Relaxed point defects in LaCuO2 (R-3m)

Each is one defect in a periodic cell, named by the atoms that it adds and removes. Nearby atoms may have rearranged, and its site needn't be the most stable one. Unless it was free, the lattice is the bulk crystal's, which may come from another functional.

Cu in place of one La atom (Cu13La11O24, charge -1, atomic moments summing to 1 μB), loosely relaxed in r2SCAN:
48
Lattice="-7.7055 2.2244 -5.6303 -1.9264 -7.7853 -5.6303 -9.6319 1.1122 5.6303" pbc="T T T"
Cu -9.625 -3.269 -8.397
O -4.245 -6.496 -6.815
O -13.487 -3.351 -6.629
O -9.622 -3.403 -6.605
O -5.796 -3.363 -6.602
O -7.698 -0.051 -6.546
La -15.48 -4.439 -5.678
La -9.657 -1.201 -5.66
La -3.798 -4.556 -5.637
La -11.583 -4.491 -5.648
La -7.692 -4.501 -5.61
La -5.748 -1.199 -5.628
La -13.515 -1.14 -5.635
Cu -7.702 1.213 -4.9
O -13.486 -5.605 -4.718
O -9.669 -5.6 -4.682
O -5.786 -5.608 -4.584
O -15.379 -2.252 -4.559
O -11.574 -2.265 -4.632
O -7.718 -2.262 -4.596
O -9.55 1.093 -4.648
Cu -13.668 -5.507 -2.935
Cu -9.474 -5.465 -2.905
Cu -5.785 -5.583 -2.794
Cu -15.385 -2.26 -2.769
Cu -11.555 -2.256 -2.833
Cu -3.84 -2.261 -2.811
Cu -7.721 -2.232 -2.793
Cu -13.499 1.072 -2.815
Cu -9.511 1.09 -2.846
Cu -5.871 1.096 -2.822
O -9.254 -5.327 -1.156
O -9.602 1.059 -1.057
O -3.844 -2.272 -1.009
O -11.531 -2.233 -1.04
O -7.701 -2.207 -0.99
O -13.516 1.067 -1.015
O -5.789 1.069 -1.028
La -11.564 -0.041 -0.008
La -7.698 -0.038 0.046
La -3.796 -0.011 -0.036
La -9.655 -3.401 0.054
O -13.47 -1.13 1.019
O -5.762 -1.145 1.018
O -15.489 2.213 1.004
O -11.557 -4.207 1.104
O -9.637 -1.051 1.122
Cu -9.627 -0.992 2.927
